Relaxed structures from a DFT study of W at the coincidence interface of Mo(110) with Ti(0001)

They can include metastable forms and reference structures, such as a clean host or a free molecule. Learned potentials proposed many of the starting structures, and made any amorphous part.

A periodic cell (Mo89Ti56W), relaxed in r2SCAN with the first 29 atoms held:
146
Lattice="0 7.7175 0 -13.6428 0 0 -0.4604 0.2847 22.5876" pbc="T T T"
Ti -8.291 3.054 19.287
Ti -9.329 5.986 19.28
Ti -10.351 1.197 19.369
Ti -13.25 1.734 19.386
Ti -2.464 1.994 19.376
Ti -5.329 2.305 19.384
Ti -11.328 4.028 19.397
Ti -0.557 4.403 19.378
Ti -3.414 4.654 19.372
Ti -6.286 5.035 19.383
Ti -12.299 6.763 19.404
Ti -1.513 7.059 19.379
Ti -4.371 7.33 19.373
Ti -7.268 7.846 19.357
Mo -0.627 0.633 21.62
Mo -8.83 0.688 21.631
Mo -3.367 0.73 21.611
Mo -9.736 3.237 21.642
Mo -1.538 3.235 21.611
Mo -4.283 3.332 21.618
Mo -13.357 5.752 21.632
Mo -2.453 5.841 21.608
Mo -7.922 5.859 21.638
Mo -5.194 5.923 21.632
Mo -11.559 0.61 21.684
Mo -6.092 0.772 21.662
Mo -12.452 3.169 21.651
Mo -7.003 3.317 21.664
Mo -10.648 5.784 21.671
Mo -1.997 1.695 1.232
Mo -2.907 4.275 1.233
Mo -0.178 4.252 1.239
Mo -1.088 6.831 1.234
Mo -3.815 6.852 1.24
Mo -12.912 1.677 1.251
Mo -10.167 1.668 1.284
Mo -7.457 1.71 1.296
Mo -4.725 1.711 1.25
Mo -11.082 4.238 1.268
Mo -8.36 4.268 1.304
Mo -5.639 4.29 1.258
Mo -12 6.817 1.262
Mo -9.262 6.822 1.3
Mo -6.55 6.863 1.276
Mo -11.097 0.406 3.486
Mo -8.356 0.409 3.49
Mo -5.62 0.41 3.487
Mo -2.902 0.413 3.477
Mo -0.183 0.402 3.475
Mo -12.006 2.974 3.479
Mo -9.272 2.984 3.493
Mo -6.527 2.981 3.489
Mo -3.808 2.989 3.479
Mo -1.091 2.979 3.475
Mo -12.915 5.544 3.476
Mo -10.186 5.555 3.493
Mo -7.439 5.553 3.491
Mo -4.713 5.56 3.481
Mo -1.996 5.555 3.475
Mo -12.92 1.696 5.71
Mo -10.183 1.695 5.707
Mo -7.442 1.7 5.713
Mo -4.713 1.703 5.724
Mo -1.994 1.692 5.72
Mo -11.099 4.271 5.708
Mo -8.351 4.268 5.709
Mo -5.622 4.28 5.721
Mo -2.899 4.269 5.721
Mo -0.182 4.265 5.715
Mo -12.011 6.842 5.708
Mo -9.266 6.839 5.707
Mo -3.805 6.844 5.722
Mo -1.089 6.835 5.718
Mo -6.533 6.851 5.719
Mo -11.083 0.397 7.902
Mo -8.371 0.44 7.92
Mo -5.626 0.426 7.949
Mo -0.17 0.394 7.946
Mo -11.991 2.961 7.919
Mo -9.28 3.002 7.902
W -6.538 3.006 7.937
Mo -12.9 5.533 7.938
Mo -10.181 5.56 7.897
Mo -7.456 5.586 7.93
Mo -2.899 0.408 7.965
Mo -3.806 2.99 7.962
Mo -1.081 2.971 7.955
Mo -1.989 5.548 7.963
Mo -4.718 5.568 7.959
Mo -12.913 1.625 10.119
Mo -7.444 1.779 10.113
Mo -13.809 4.187 10.148
Mo -8.346 4.323 10.111
Mo -11.998 6.8 10.127
Mo -9.263 6.868 10.144
Mo -6.547 6.935 10.139
Mo -10.174 1.705 10.159
Mo -1.989 1.657 10.174
Mo -4.73 1.754 10.166
Mo -11.081 4.256 10.152
Mo -2.901 4.263 10.178
Mo -5.639 4.351 10.156
Mo -1.074 6.774 10.166
Mo -3.816 6.868 10.175
Ti -2.89 0.386 12.416
Ti -5.748 0.65 12.41
Ti -8.65 1.16 12.422
Ti -11.718 2.209 12.444
Ti -0.979 2.758 12.418
Ti -3.839 3.039 12.415
Ti -6.699 3.336 12.394
Ti -12.703 5.038 12.413
Ti -1.938 5.44 12.42
Ti -4.797 5.697 12.416
Ti -7.67 6.064 12.395
Ti -13.664 7.777 12.407
Ti -9.658 4.072 12.494
Ti -10.693 6.997 12.514
Ti -7.33 0.247 14.704
Ti -10.335 1.073 14.732
Ti -13.246 1.589 14.746
Ti -2.473 2.012 14.736
Ti -5.37 2.448 14.715
Ti -8.286 3.058 14.718
Ti -11.354 3.842 14.732
Ti -0.554 4.314 14.739
Ti -3.441 4.712 14.739
Ti -6.36 5.192 14.701
Ti -9.3 5.934 14.74
Ti -12.32 6.579 14.748
Ti -1.512 7.03 14.733
Ti -4.404 7.431 14.732
Ti -5.753 0.78 17.046
Ti -6.682 3.505 17.044
Ti -2.879 0.363 17.053
Ti -8.652 1.283 17.066
Ti -11.671 2.116 17.087
Ti -0.95 2.658 17.061
Ti -3.842 3.061 17.058
Ti -9.686 4.126 17.052
Ti -12.633 4.893 17.091
Ti -1.912 5.379 17.052
Ti -4.8 5.773 17.053
Ti -7.636 6.24 17.056
Ti -10.71 7.012 17.069
Ti -13.624 7.64 17.08

A periodic cell (Mo89Ti56W), relaxed in r2SCAN with the first 29 atoms held:
146
Lattice="0 7.7175 0 -13.6428 0 0 -0.4604 0.2847 22.5876" pbc="T T T"
Ti -8.291 3.054 19.287
Ti -9.329 5.986 19.28
Ti -10.351 1.197 19.369
Ti -13.25 1.734 19.386
Ti -2.464 1.994 19.376
Ti -5.329 2.305 19.384
Ti -11.328 4.028 19.397
Ti -0.557 4.403 19.378
Ti -3.414 4.654 19.372
Ti -6.286 5.035 19.383
Ti -12.299 6.763 19.404
Ti -1.513 7.059 19.379
Ti -4.371 7.33 19.373
Ti -7.268 7.846 19.357
Mo -0.627 0.633 21.62
Mo -8.83 0.688 21.631
Mo -3.367 0.73 21.611
Mo -9.736 3.237 21.642
Mo -1.538 3.235 21.611
Mo -4.283 3.332 21.618
Mo -13.357 5.752 21.632
Mo -2.453 5.841 21.608
Mo -7.922 5.859 21.638
Mo -5.194 5.923 21.632
Mo -11.559 0.61 21.684
Mo -6.092 0.772 21.662
Mo -12.452 3.169 21.651
Mo -7.003 3.317 21.664
Mo -10.648 5.784 21.671
Mo -1.997 1.695 1.232
Mo -2.907 4.275 1.233
Mo -0.178 4.251 1.239
Mo -1.088 6.831 1.234
Mo -3.815 6.852 1.24
Mo -12.913 1.677 1.251
Mo -10.167 1.667 1.283
Mo -7.457 1.71 1.296
Mo -4.726 1.711 1.25
Mo -11.082 4.238 1.268
Mo -8.36 4.267 1.304
Mo -5.639 4.29 1.258
Mo -12 6.816 1.262
Mo -9.261 6.822 1.3
Mo -6.55 6.862 1.276
Mo -11.098 0.405 3.486
Mo -8.356 0.409 3.491
Mo -5.62 0.409 3.487
Mo -2.903 0.412 3.476
Mo -0.184 0.402 3.475
Mo -12.006 2.973 3.479
Mo -9.272 2.984 3.492
Mo -6.528 2.98 3.491
Mo -3.808 2.988 3.479
Mo -1.092 2.978 3.474
Mo -12.916 5.543 3.475
Mo -10.187 5.554 3.492
Mo -7.44 5.552 3.491
Mo -4.714 5.558 3.482
Mo -1.997 5.554 3.475
Mo -12.921 1.695 5.709
Mo -10.183 1.694 5.707
Mo -7.442 1.699 5.713
Mo -4.713 1.701 5.723
Mo -1.996 1.692 5.72
Mo -11.099 4.27 5.707
Mo -8.352 4.267 5.708
Mo -5.624 4.277 5.723
Mo -2.901 4.267 5.722
Mo -0.184 4.264 5.715
Mo -12.012 6.842 5.707
Mo -9.266 6.837 5.706
Mo -6.534 6.849 5.721
Mo -3.806 6.842 5.723
Mo -1.09 6.834 5.717
Mo -11.085 0.397 7.901
Mo -8.373 0.436 7.92
Mo -5.627 0.425 7.949
Mo -0.173 0.393 7.944
Mo -11.991 2.961 7.919
Mo -9.279 3 7.901
Mo -6.537 3.002 7.936
Mo -12.902 5.533 7.936
Mo -10.182 5.557 7.894
Mo -7.456 5.58 7.931
Mo -2.9 0.408 7.965
Mo -3.809 2.989 7.963
Mo -1.083 2.971 7.954
Mo -1.991 5.546 7.963
Mo -4.719 5.568 7.959
Mo -12.913 1.626 10.12
Mo -7.443 1.778 10.109
Mo -13.812 4.188 10.148
Mo -11.085 4.259 10.149
Mo -8.35 4.319 10.111
Mo -11.999 6.804 10.125
Mo -9.261 6.866 10.14
Mo -6.547 6.932 10.139
W -10.175 1.704 10.152
Mo -4.728 1.749 10.167
Mo -1.992 1.655 10.174
Mo -5.64 4.347 10.156
Mo -2.904 4.261 10.178
Mo -1.076 6.773 10.166
Mo -3.817 6.864 10.175
Ti -2.89 0.383 12.417
Ti -5.748 0.646 12.41
Ti -8.642 1.155 12.421
Ti -11.723 2.207 12.445
Ti -0.981 2.757 12.419
Ti -3.841 3.036 12.415
Ti -6.696 3.334 12.396
Ti -12.701 5.036 12.414
Ti -1.938 5.438 12.421
Ti -4.797 5.693 12.417
Ti -7.668 6.057 12.394
Ti -13.669 7.772 12.411
Ti -9.654 4.05 12.485
Ti -10.692 7 12.502
Ti -7.328 0.241 14.707
Ti -10.334 1.067 14.733
Ti -13.249 1.586 14.748
Ti -2.474 2.009 14.738
Ti -5.37 2.443 14.716
Ti -8.285 3.055 14.719
Ti -11.351 3.839 14.732
Ti -0.552 4.312 14.739
Ti -3.44 4.708 14.739
Ti -6.359 5.188 14.702
Ti -9.303 5.931 14.734
Ti -12.317 6.579 14.746
Ti -1.512 7.026 14.735
Ti -4.403 7.427 14.732
Ti -5.753 0.778 17.046
Ti -6.681 3.503 17.045
Ti -2.879 0.361 17.054
Ti -8.651 1.282 17.066
Ti -11.671 2.114 17.086
Ti -0.95 2.657 17.061
Ti -3.843 3.059 17.058
Ti -9.685 4.126 17.05
Ti -12.633 4.892 17.091
Ti -1.912 5.377 17.052
Ti -4.8 5.772 17.053
Ti -7.638 6.238 17.055
Ti -10.708 7.008 17.068
Ti -13.623 7.639 17.08

A periodic cell (Mo90Ti56W), relaxed in r2SCAN with the first 29 atoms held:
147
Lattice="0 7.7175 0 -13.6428 0 0 -0.4604 0.2847 22.5876" pbc="T T T"
Ti -8.291 3.054 19.287
Ti -9.329 5.986 19.28
Ti -10.351 1.197 19.369
Ti -13.25 1.734 19.386
Ti -2.464 1.994 19.376
Ti -5.329 2.305 19.384
Ti -11.328 4.028 19.397
Ti -0.557 4.403 19.378
Ti -3.414 4.654 19.372
Ti -6.286 5.035 19.383
Ti -12.299 6.763 19.404
Ti -1.513 7.059 19.379
Ti -4.371 7.33 19.373
Ti -7.268 7.846 19.357
Mo -0.627 0.633 21.62
Mo -8.83 0.688 21.631
Mo -3.367 0.73 21.611
Mo -9.736 3.237 21.642
Mo -1.538 3.235 21.611
Mo -4.283 3.332 21.618
Mo -13.357 5.752 21.632
Mo -2.453 5.841 21.608
Mo -7.922 5.859 21.638
Mo -5.194 5.923 21.632
Mo -11.559 0.61 21.684
Mo -6.092 0.772 21.662
Mo -12.452 3.169 21.651
Mo -7.003 3.317 21.664
Mo -10.648 5.784 21.671
Mo -12.926 1.683 1.248
Mo -4.746 1.719 1.246
Mo -2.013 1.701 1.228
Mo -2.925 4.282 1.226
Mo -0.193 4.257 1.238
Mo -1.104 6.837 1.23
Mo -3.835 6.859 1.236
Mo -10.185 1.673 1.285
Mo -7.478 1.716 1.296
Mo -11.099 4.244 1.269
Mo -8.381 4.273 1.304
Mo -5.658 4.297 1.257
Mo -12.015 6.822 1.262
Mo -9.28 6.828 1.301
Mo -6.571 6.869 1.273
Mo -11.127 0.418 3.485
Mo -8.392 0.421 3.494
Mo -5.66 0.424 3.483
Mo -2.939 0.425 3.463
Mo -0.214 0.413 3.469
Mo -12.036 2.985 3.478
Mo -9.304 2.996 3.493
Mo -6.569 2.993 3.487
Mo -3.847 3.001 3.468
Mo -1.124 2.991 3.463
Mo -12.945 5.556 3.471
Mo -10.219 5.566 3.493
Mo -7.478 5.564 3.493
Mo -4.755 5.572 3.472
Mo -2.032 5.567 3.463
Mo -12.961 1.712 5.701
Mo -10.232 1.712 5.718
Mo -7.501 1.716 5.72
Mo -4.777 1.717 5.706
Mo -2.049 1.715 5.696
Mo -11.14 4.285 5.711
Mo -8.411 4.288 5.719
Mo -5.683 4.289 5.717
Mo -2.959 4.289 5.698
Mo -0.231 4.285 5.695
Mo -12.054 6.857 5.712
Mo -9.32 6.859 5.718
Mo -6.595 6.861 5.718
Mo -3.866 6.862 5.706
Mo -1.141 6.859 5.692
Mo -11.15 0.437 7.928
Mo -8.428 0.44 7.941
Mo -5.703 0.438 7.94
Mo -2.978 0.43 7.91
Mo -0.251 0.438 7.92
Mo -12.069 3.014 7.92
Mo -9.334 3.011 7.935
Mo -6.61 3.012 7.942
Mo -3.88 3.005 7.932
Mo -1.154 3.007 7.91
Mo -12.973 5.584 7.907
Mo -10.243 5.583 7.934
Mo -7.518 5.584 7.944
Mo -4.799 5.582 7.931
Mo -2.06 5.575 7.916
Mo -12.982 1.713 10.098
Mo -10.27 1.722 10.139
Mo -4.802 1.739 10.139
W -2.08 1.739 10.141
Mo -11.177 4.289 10.128
Mo -3.008 4.314 10.098
Mo -0.27 4.28 10.127
Mo -12.085 6.862 10.121
Mo -3.891 6.884 10.135
Mo -1.176 6.87 10.111
Mo -7.539 1.755 10.156
Mo -8.445 4.312 10.159
Mo -5.718 4.321 10.15
Mo -9.352 6.875 10.153
Mo -6.628 6.897 10.155
Ti -0.34 0.514 12.303
Ti -12.234 2.985 12.347
Ti -12.981 5.648 12.292
Ti -3.018 0.33 12.418
Ti -11.289 0.387 12.386
Ti -8.506 0.546 12.367
Ti -5.738 0.512 12.387
Ti -9.455 3.026 12.366
Ti -3.838 3.015 12.359
Mo -1.201 3.002 12.355
Ti -6.646 3.135 12.409
Ti -2.029 5.474 12.352
Ti -10.322 5.57 12.376
Ti -4.785 5.632 12.392
Ti -7.555 5.734 12.415
Ti -13.09 1.556 14.746
Ti -2.331 1.942 14.674
Ti -5.247 2.333 14.722
Ti -0.406 4.253 14.651
Ti -3.329 4.636 14.707
Ti -1.417 6.958 14.707
Ti -10.221 1.05 14.844
Ti -11.18 3.813 14.78
Ti -6.2 5.077 14.752
Ti -12.167 6.555 14.757
Ti -4.341 7.338 14.761
Ti -7.199 7.9 14.777
Ti -8.221 3.073 14.854
Ti -9.251 5.957 14.905
Ti -2.837 0.328 17.037
Ti -0.915 2.625 17.028
Ti -3.791 3.016 17.033
Ti -1.864 5.334 17.029
Ti -7.553 6.176 17.049
Ti -13.602 7.602 17.042
Ti -5.696 0.741 17.06
Ti -8.604 1.21 17.064
Ti -11.666 2.087 17.085
Ti -6.604 3.449 17.055
Ti -9.673 4.077 17.078
Ti -12.619 4.855 17.06
Ti -4.73 5.729 17.052
Ti -10.73 6.981 17.086

A periodic cell (Mo90Ti56), relaxed in r2SCAN with the first 29 atoms held:
146
Lattice="0 7.7175 0 -13.6428 0 0 -0.4604 0.2847 22.5876" pbc="T T T"
Ti -8.291 3.054 19.287
Ti -9.329 5.986 19.28
Ti -10.351 1.197 19.369
Ti -13.25 1.734 19.386
Ti -2.464 1.994 19.376
Ti -5.329 2.305 19.384
Ti -11.328 4.028 19.397
Ti -0.557 4.403 19.378
Ti -3.414 4.654 19.372
Ti -6.286 5.035 19.383
Ti -12.299 6.763 19.404
Ti -1.513 7.059 19.379
Ti -4.371 7.33 19.373
Ti -7.268 7.846 19.357
Mo -0.627 0.633 21.62
Mo -8.83 0.688 21.631
Mo -3.367 0.73 21.611
Mo -9.736 3.237 21.642
Mo -1.538 3.235 21.611
Mo -4.283 3.332 21.618
Mo -13.357 5.752 21.632
Mo -2.453 5.841 21.608
Mo -7.922 5.859 21.638
Mo -5.194 5.923 21.632
Mo -11.559 0.61 21.684
Mo -6.092 0.772 21.662
Mo -12.452 3.169 21.651
Mo -7.003 3.317 21.664
Mo -10.648 5.784 21.671
Mo -4.754 1.723 1.247
Mo -2.019 1.705 1.23
Mo -2.931 4.285 1.227
Mo -0.199 4.262 1.241
Mo -1.109 6.842 1.23
Mo -3.841 6.863 1.239
Mo -12.931 1.689 1.25
Mo -10.194 1.678 1.29
Mo -7.486 1.721 1.299
Mo -11.104 4.25 1.27
Mo -8.389 4.279 1.307
Mo -5.667 4.302 1.26
Mo -12.023 6.826 1.266
Mo -9.287 6.833 1.304
Mo -6.581 6.874 1.274
Mo -11.138 0.428 3.49
Mo -8.409 0.429 3.499
Mo -5.675 0.432 3.487
Mo -2.952 0.434 3.466
Mo -0.225 0.423 3.475
Mo -12.05 2.995 3.488
Mo -9.32 3.005 3.5
Mo -6.586 3.003 3.492
Mo -3.861 3.01 3.473
Mo -1.135 2.998 3.468
Mo -12.955 5.565 3.475
Mo -10.234 5.576 3.5
Mo -7.493 5.574 3.501
Mo -4.771 5.582 3.472
Mo -2.044 5.574 3.47
Mo -12.977 1.726 5.708
Mo -10.255 1.726 5.733
Mo -7.526 1.73 5.728
Mo -4.802 1.734 5.703
Mo -2.068 1.727 5.698
Mo -11.158 4.296 5.725
Mo -8.438 4.302 5.728
Mo -5.704 4.304 5.722
Mo -2.98 4.304 5.693
Mo -0.251 4.294 5.71
Mo -12.076 6.87 5.724
Mo -9.342 6.871 5.73
Mo -6.619 6.874 5.722
Mo -3.884 6.878 5.708
Mo -1.153 6.868 5.691
Mo -5.728 0.445 7.935
Mo -3.003 0.445 7.893
Mo -11.177 0.457 7.946
Mo -0.282 0.47 7.933
Mo -12.1 3.037 7.949
Mo -6.647 3.033 7.939
Mo -3.892 3.018 7.937
Mo -1.175 3.04 7.908
Mo -12.992 5.608 7.914
Mo -4.825 5.596 7.924
Mo -2.091 5.594 7.912
Mo -8.458 0.454 7.962
Mo -9.364 3.026 7.963
Mo -10.276 5.605 7.956
Mo -7.548 5.601 7.962
Mo -13.031 1.731 10.127
Mo -4.865 1.761 10.078
Mo -3.05 4.351 10.116
Mo -1.193 6.868 10.068
Mo -10.316 1.739 10.168
Ti -2.137 1.738 10.183
Mo -7.552 1.753 10.174
Mo -11.229 4.324 10.155
Mo -8.486 4.327 10.171
Mo -5.744 4.325 10.152
Mo -0.338 4.322 10.153
Mo -12.138 6.896 10.15
Mo -9.384 6.903 10.179
Mo -6.639 6.898 10.164
Mo -3.894 6.934 10.156
Ti -5.491 0.471 12.337
Ti -0.61 0.574 12.337
Ti -3.772 2.87 12.333
Ti -2.284 5.822 12.348
Ti -11.35 0.444 12.424
Ti -8.427 0.593 12.425
Ti -12.305 3.034 12.35
Ti -9.48 3.059 12.367
Ti -6.628 3.055 12.405
Mo -1.198 3.172 12.395
Ti -4.903 5.447 12.395
Ti -10.404 5.619 12.382
Ti -7.604 5.691 12.404
Ti -13.142 5.758 12.371
Ti -2.291 1.887 14.605
Ti -4.123 7.292 14.616
Ti -13.11 1.518 14.687
Ti -5.252 2.303 14.725
Ti -0.407 4.237 14.703
Ti -3.332 4.566 14.68
Ti -7.057 7.792 14.735
Ti -8.189 3.015 14.814
Ti -11.177 3.792 14.789
Ti -6.223 5.052 14.783
Ti -9.196 5.956 14.848
Ti -12.079 6.545 14.769
Ti -10.199 1.025 14.873
Ti -1.279 6.934 14.85
Ti -2.833 0.336 16.985
Ti -5.646 0.686 17.031
Ti -8.53 1.198 17.038
Ti -0.912 2.579 17.011
Ti -3.767 3.011 17.027
Ti -9.624 4.051 17.049
Ti -1.878 5.282 17.026
Ti -4.698 5.744 17.01
Ti -11.672 2.089 17.079
Ti -6.593 3.424 17.057
Ti -12.628 4.863 17.063
Ti -7.561 6.165 17.066
Ti -10.662 6.919 17.096
Ti -13.498 7.614 17.072

A slab (Mo89Ti56, net moment 15.3 μB), relaxed in r2SCAN with the first 29 atoms held:
145
Lattice="0 7.7175 0 -13.6428 0 0 0 0 33.23" pbc="T T F"
Ti -8.291 3.053 13.338
Ti -9.329 5.986 13.331
Ti -7.268 0.128 13.408
Ti -10.351 1.197 13.42
Ti -13.25 1.733 13.438
Ti -2.463 1.993 13.427
Ti -5.329 2.304 13.435
Ti -11.328 4.028 13.448
Ti -0.557 4.403 13.429
Ti -3.414 4.653 13.423
Ti -6.286 5.035 13.434
Ti -1.512 7.059 13.43
Ti -4.371 7.329 13.424
Ti -12.299 6.763 13.455
Mo -11.559 0.609 15.735
Mo -0.627 0.632 15.672
Mo -8.83 0.687 15.682
Mo -3.367 0.729 15.662
Mo -6.092 0.771 15.713
Mo -12.452 3.169 15.702
Mo -9.736 3.237 15.693
Mo -1.538 3.235 15.662
Mo -7.002 3.317 15.715
Mo -4.283 3.332 15.669
Mo -13.357 5.752 15.683
Mo -10.647 5.783 15.722
Mo -2.453 5.841 15.659
Mo -7.922 5.858 15.689
Mo -5.194 5.922 15.683
Ti -2.844 0.34 6.501
Ti -5.768 0.854 6.511
Ti -8.688 1.421 6.547
Ti -0.884 2.561 6.52
Ti -3.813 3.084 6.497
Ti -6.742 3.609 6.518
Ti -12.581 4.772 6.542
Ti -1.865 5.308 6.51
Ti -4.789 5.826 6.504
Ti -7.718 6.372 6.53
Ti -13.555 7.528 6.531
Ti -11.603 2.006 6.555
Ti -9.652 4.191 6.569
Ti -10.624 6.959 6.57
Ti -7.357 0.343 8.716
Ti -13.218 1.512 8.726
Ti -2.487 2.026 8.694
Ti -5.394 2.544 8.689
Ti -8.322 3.108 8.737
Ti -11.279 3.724 8.741
Ti -0.548 4.261 8.713
Ti -3.459 4.764 8.696
Ti -6.379 5.301 8.697
Ti -12.25 6.479 8.733
Ti -1.521 7.003 8.699
Ti -4.428 7.51 8.694
Ti -10.291 0.964 8.754
Ti -9.304 5.899 8.754
Ti -2.87 0.355 11.103
Ti -5.746 0.796 11.101
Ti -0.939 2.633 11.116
Ti -3.833 3.062 11.105
Ti -6.677 3.525 11.102
Ti -9.682 4.134 11.144
Ti -12.624 4.862 11.149
Ti -1.905 5.36 11.107
Ti -4.792 5.784 11.103
Ti -7.638 6.258 11.125
Ti -13.609 7.61 11.132
Ti -8.654 1.301 11.152
Ti -11.66 2.085 11.156
Ti -10.697 6.991 11.15
Mo -13.369 1.955 17.89
Mo -10.627 1.952 17.928
Mo -7.922 1.99 17.931
Mo -5.19 1.994 17.884
Mo -2.456 1.977 17.866
Mo -11.543 4.52 17.907
Mo -8.827 4.546 17.946
Mo -0.636 4.533 17.875
Mo -6.106 4.576 17.897
Mo -3.37 4.558 17.866
Mo -12.458 7.099 17.9
Mo -9.725 7.103 17.944
Mo -7.017 7.144 17.911
Mo -4.279 7.136 17.874
Mo -1.546 7.111 17.869
Mo -11.552 0.693 20.138
Mo -8.823 0.684 20.136
Mo -6.096 0.69 20.125
Mo -3.365 0.692 20.105
Mo -0.641 0.687 20.113
Mo -12.467 3.255 20.12
Mo -9.736 3.263 20.142
Mo -6.997 3.259 20.128
Mo -4.274 3.269 20.109
Mo -1.552 3.26 20.106
Mo -13.369 5.826 20.119
Mo -10.648 5.838 20.135
Mo -7.913 5.823 20.143
Mo -5.183 5.837 20.116
Mo -2.458 5.837 20.103
Mo -13.365 1.974 22.343
Mo -5.18 1.973 22.343
Mo -2.453 1.98 22.348
Mo -3.368 4.544 22.347
Mo -6.103 4.551 22.349
Mo -0.643 4.551 22.338
Mo -12.467 7.121 22.341
Mo -9.733 7.119 22.348
Mo -7.001 7.12 22.346
Mo -4.27 7.122 22.342
Mo -1.553 7.119 22.341
Mo -10.628 1.986 22.363
Mo -7.926 1.986 22.363
Mo -11.542 4.537 22.363
Mo -8.84 4.537 22.363
Mo -11.534 0.692 24.56
Mo -8.826 0.714 24.576
Mo -6.098 0.696 24.571
Mo -3.362 0.695 24.583
Mo -0.63 0.679 24.585
Mo -12.438 3.257 24.565
Mo -7.029 3.267 24.568
Mo -4.3 3.264 24.585
Mo -1.524 3.26 24.582
Mo -13.367 5.828 24.568
Mo -10.643 5.81 24.574
Mo -7.935 5.833 24.563
Mo -5.192 5.844 24.587
Mo -2.461 5.828 24.582
Mo -10.659 1.946 26.642
Mo -7.952 2.006 26.627
Mo -11.517 4.518 26.627
Mo -8.812 4.58 26.64
Mo -13.325 1.933 26.699
Mo -5.2 1.975 26.688
Mo -2.451 1.976 26.692
Mo -3.37 4.546 26.692
Mo -0.624 4.55 26.689
Mo -6.143 4.591 26.699
Mo -12.451 7.121 26.715
Mo -9.735 7.123 26.694
Mo -7.017 7.12 26.714
Mo -4.282 7.126 26.704
Mo -1.54 7.115 26.704

A slab (Mo89Ti56W, net moment 15.3 μB), relaxed in r2SCAN with the first 29 atoms held:
146
Lattice="0 7.7175 0 -13.6428 0 0 0 0 33.23" pbc="T T F"
Ti -8.291 3.054 13.339
Ti -9.329 5.986 13.331
Ti -7.268 0.128 13.408
Ti -10.351 1.197 13.42
Ti -13.25 1.734 13.438
Ti -2.464 1.994 13.427
Ti -5.329 2.305 13.435
Ti -11.328 4.028 13.448
Ti -0.557 4.403 13.429
Ti -3.414 4.654 13.423
Ti -6.286 5.035 13.434
Ti -1.513 7.059 13.43
Ti -4.371 7.33 13.424
Ti -12.299 6.763 13.455
Mo -11.559 0.61 15.735
Mo -0.627 0.633 15.671
Mo -8.83 0.688 15.682
Mo -3.367 0.73 15.662
Mo -6.092 0.772 15.713
Mo -12.452 3.169 15.702
Mo -9.736 3.237 15.693
Mo -1.538 3.235 15.662
Mo -7.003 3.317 15.715
Mo -4.283 3.332 15.669
Mo -13.357 5.752 15.683
Mo -10.648 5.784 15.722
Mo -2.453 5.841 15.659
Mo -7.922 5.859 15.689
Mo -5.194 5.923 15.683
Ti -2.847 0.361 6.503
Ti -5.771 0.876 6.512
Ti -8.692 1.444 6.549
Ti -0.887 2.583 6.522
Ti -3.816 3.106 6.498
Ti -6.745 3.63 6.519
Ti -12.585 4.794 6.544
Ti -1.868 5.33 6.512
Ti -4.792 5.847 6.506
Ti -7.721 6.394 6.532
Ti -13.558 7.55 6.533
Ti -11.606 2.028 6.558
Ti -9.656 4.213 6.571
Ti -10.628 6.981 6.573
Ti -7.36 0.363 8.717
Ti -13.221 1.531 8.728
Ti -2.49 2.044 8.695
Ti -5.396 2.563 8.691
Ti -8.325 3.128 8.738
Ti -11.282 3.744 8.743
Ti -0.551 4.28 8.715
Ti -3.462 4.783 8.698
Ti -6.381 5.32 8.698
Ti -12.253 6.498 8.735
Ti -1.524 7.022 8.701
Ti -4.431 7.529 8.696
Ti -10.294 0.983 8.757
Ti -9.307 5.918 8.756
Ti -2.872 0.364 11.104
Ti -5.748 0.805 11.102
Ti -0.941 2.642 11.117
Ti -3.835 3.071 11.106
Ti -6.679 3.534 11.102
Ti -9.683 4.143 11.144
Ti -1.906 5.369 11.108
Ti -4.793 5.792 11.105
Ti -7.64 6.267 11.126
Ti -13.611 7.62 11.133
Ti -8.655 1.309 11.153
Ti -11.662 2.095 11.158
Ti -12.625 4.872 11.151
Ti -10.698 7.001 11.151
Mo -10.629 1.949 17.925
Mo -13.37 1.958 17.888
Mo -7.923 1.991 17.934
Mo -5.19 1.994 17.886
Mo -2.458 1.977 17.867
Mo -11.542 4.519 17.91
Mo -8.825 4.549 17.943
Mo -0.636 4.533 17.875
Mo -6.104 4.572 17.895
Mo -3.368 4.557 17.866
Mo -12.459 7.097 17.902
Mo -9.724 7.104 17.94
Mo -7.016 7.144 17.913
Mo -4.278 7.135 17.875
Mo -1.547 7.112 17.869
Mo -11.559 0.684 20.13
Mo -8.821 0.688 20.137
Mo -6.088 0.692 20.124
Mo -3.365 0.694 20.108
Mo -0.643 0.682 20.112
Mo -12.466 3.253 20.123
Mo -9.736 3.263 20.137
Mo -6.996 3.261 20.131
Mo -4.273 3.27 20.111
Mo -1.551 3.259 20.108
Mo -13.375 5.823 20.118
Mo -10.649 5.833 20.136
Mo -7.906 5.832 20.134
Mo -5.181 5.841 20.115
Mo -2.458 5.835 20.106
Mo -13.377 1.974 22.35
Mo -2.457 1.975 22.346
Mo -3.364 4.548 22.345
Mo -0.642 4.548 22.347
Mo -4.273 7.121 22.348
Mo -1.55 7.119 22.346
Mo -10.645 1.973 22.36
Mo -7.912 1.975 22.361
Mo -5.182 1.975 22.352
Mo -11.555 4.546 22.36
Mo -8.822 4.548 22.359
Mo -6.09 4.549 22.356
Mo -12.466 7.12 22.355
Mo -9.733 7.119 22.36
Mo -7.002 7.12 22.359
Mo -11.556 0.69 24.597
Mo -8.824 0.687 24.599
Mo -6.09 0.687 24.595
Mo -3.365 0.689 24.589
Mo -0.641 0.688 24.59
Mo -12.467 3.261 24.593
W -9.734 3.261 24.595
Mo -6.999 3.262 24.596
Mo -4.273 3.261 24.59
Mo -1.55 3.261 24.588
Mo -13.375 5.835 24.592
Mo -10.645 5.835 24.597
Mo -7.912 5.833 24.6
Mo -5.182 5.833 24.592
Mo -2.457 5.833 24.588
Mo -13.378 1.978 26.72
Mo -10.647 1.975 26.728
Mo -7.915 1.975 26.717
Mo -5.182 1.973 26.72
Mo -2.457 1.975 26.718
Mo -11.553 4.548 26.717
Mo -8.822 4.55 26.728
Mo -6.089 4.545 26.72
Mo -3.364 4.546 26.718
Mo -0.641 4.55 26.72
Mo -12.467 7.121 26.72
Mo -9.734 7.122 26.721
Mo -7 7.119 26.721
Mo -4.272 7.118 26.718
Mo -1.549 7.121 26.718
